Relaxed point defects in RaZrO3 (Pm-3m)

Each is one defect in a periodic cell, named by the atoms that it adds and removes. Nearby atoms may have rearranged, and its site needn't be the most stable one. Unless it was free, the lattice is the bulk crystal's, which may come from another functional.

One interstitial O atom (O31Ra10Zr10, charge -2), loosely relaxed in r2SCAN:
51
Lattice="-8.4902 0 -4.2451 0 -8.4902 -4.2451 -4.2451 0 8.4902" pbc="T T T"
O -8.507 -6.334 -6.367
O -6.354 -8.41 -6.16
Ra -4.303 -8.488 -4.274
Ra -8.633 -4.325 -4.252
Ra -0.128 -8.364 -4.229
O -6.352 -6.278 -4.229
O -6.374 -3.212 -4.241
Zr -6.366 -2.071 -2.461
O -10.616 -8.422 -2.353
O -8.477 -2.082 -2.233
O -4.252 -2.074 -2.217
O -6.358 -8.449 -2.129
O -2.13 -8.448 -2.126
Zr -10.615 -6.397 -2.114
O -8.486 -6.33 -2.127
Zr -6.355 -6.262 -2.139
O -4.237 -6.339 -2.144
Zr -2.139 -6.348 -2.115
O -2.128 -4.208 -2.139
O -6.356 -4.238 -1.905
Ra -8.335 -8.333 -0.01
O -10.618 -6.383 -0.023
O -6.301 -6.348 0.021
O -2.185 -6.308 -0.028
Ra -4.294 -4.155 -0.025
Ra -8.493 -4.14 -0.006
O -10.582 -2.091 -0.049
O -6.394 -2.073 0.045
O -2.206 -2.089 -0.022
Ra -8.476 -0.021 -0.015
O -10.612 -4.252 1.904
O -6.355 -8.453 2.133
Zr -10.611 -6.328 2.119
O -8.467 -6.325 2.11
Zr -6.343 -6.309 2.102
O -4.244 -6.316 2.136
O -6.352 -4.211 2.118
O -2.127 -4.212 2.12
Zr -6.361 -2.066 2.092
O -4.239 -2.084 2.12
Zr -2.118 -2.102 2.149
O -8.493 -2.085 2.221
Zr -10.605 -2.097 2.458
O -6.363 -6.33 4.239
Ra -8.349 -4.289 4.224
O -10.593 -0.955 4.234
Ra -4.182 -4.167 4.273
O -6.273 -2.078 4.264
Ra -4.197 0 4.252
Zr -6.364 -2.086 6.366
O -4.23 -2.087 6.453

O in place of one Zr atom (O31Ra10Zr9, charge -6), loosely relaxed in r2SCAN:
50
Lattice="-8.4902 0 -4.2451 0 -8.4902 -4.2451 -4.2451 0 8.4902" pbc="T T T"
O -8.728 -6.401 -6.246
Ra -8.433 -8.348 -4.383
Ra -8.439 -4.375 -4.414
O -6.409 -2.135 -4.247
O -6.542 -6.416 -4.03
O -8.583 -2.09 -2.264
O -2.225 -8.48 -2.209
Zr -10.696 -6.351 -2.155
O -4.322 -6.359 -2.241
Zr -2.207 -6.318 -2.193
Zr -6.394 -2.168 -2.168
O -10.669 -8.453 -2.141
O -8.564 -6.346 -2.057
O -6.474 -4.289 -2.056
O -4.301 -2.106 -2.072
O -6.522 -0.218 -2.084
Zr -6.462 -6.412 -2.039
O -2.168 -4.211 -2.023
O -10.76 -6.332 -0.181
Ra -8.756 -3.988 -0.225
O -6.013 -6.535 -0.024
O -2.251 -6.381 -0.045
Ra -4.343 -4.285 0.002
O -6.483 -2.232 0.037
O -2.261 -2.067 -0.01
O -10.663 -1.99 -0.036
Ra -12.709 -8.327 0.092
Ra -4.544 -0.206 0.201
Ra -8.785 -8.07 0.4
O -8.017 -5.591 1.217
O -2.222 -4.192 1.986
Zr -6.444 -6.378 2.12
O -4.242 -6.356 2.086
O -10.737 -4.041 2.084
O -8.54 -2.215 2.129
Zr -10.645 -2.078 2.138
Zr -2.206 -2.069 2.051
Zr -6.496 -2.214 2.239
O -4.287 -2.116 2.205
O -6.492 -0.065 2.195
O -6.117 -4.194 2.308
O -8.14 -7.138 2.886
Ra -8.808 -4.711 3.83
O -6.138 -6.212 4.282
Ra -4.172 -4.34 4.349
O -6.407 -2.145 4.294
Ra -4.271 -0.026 4.257
O -6.122 -0.071 6.286
Zr -6.429 -2.082 6.353
O -4.288 -2.14 6.41

O in place of one Zr atom (O31Ra10Zr9, charge -5, atomic moments summing to 0.9 μB), loosely relaxed in r2SCAN:
50
Lattice="-8.4902 0 -4.2451 0 -8.4902 -4.2451 -4.2451 0 8.4902" pbc="T T T"
O -8.726 -6.389 -6.284
Ra -4.541 -4.583 -4.536
Ra -8.403 -8.337 -4.387
Ra -8.425 -4.378 -4.404
O -6.38 -2.125 -4.253
O -6.515 -6.393 -4.032
O -10.649 -8.45 -2.17
O -4.325 -6.379 -2.188
Zr -2.192 -6.327 -2.174
Zr -6.389 -2.151 -2.159
O -8.572 -2.124 -2.225
Zr -6.454 -6.409 -2.067
Zr -10.684 -6.349 -2.147
O -8.559 -6.349 -2.055
O -6.439 -4.286 -2.063
O -2.179 -4.21 -2.069
O -4.286 -2.108 -2.089
O -6.504 -0.215 -2.103
O -10.754 -6.358 -0.193
Ra -8.667 -4.055 -0.188
O -6.165 -6.455 0.016
O -2.241 -6.363 -0.048
Ra -4.318 -4.277 0.006
O -6.447 -2.198 0.036
O -2.232 -2.092 -0.014
O -10.634 -2.036 -0.049
Ra -12.685 -8.341 0.096
Ra -4.48 -0.171 0.175
Ra -8.761 -8.182 0.282
O -8.242 -5.682 1.436
O -2.193 -4.196 2.031
Zr -6.427 -6.375 2.13
O -4.268 -6.36 2.071
O -10.725 -4.03 2.097
O -8.523 -2.178 2.119
Zr -10.641 -2.082 2.117
Zr -2.184 -2.089 2.063
O -2.219 -0.001 2.057
O -6.194 -4.215 2.227
Zr -6.47 -2.195 2.222
O -4.287 -2.118 2.177
O -6.447 -0.06 2.198
O -8.276 -7.07 2.776
O -6.22 -6.267 4.256
O -6.409 -2.145 4.28
Ra -4.286 -0.001 4.271
Ra -4.156 -4.369 4.357
O -6.2 -0.044 6.314
Zr -6.416 -2.091 6.353
O -4.289 -2.113 6.387
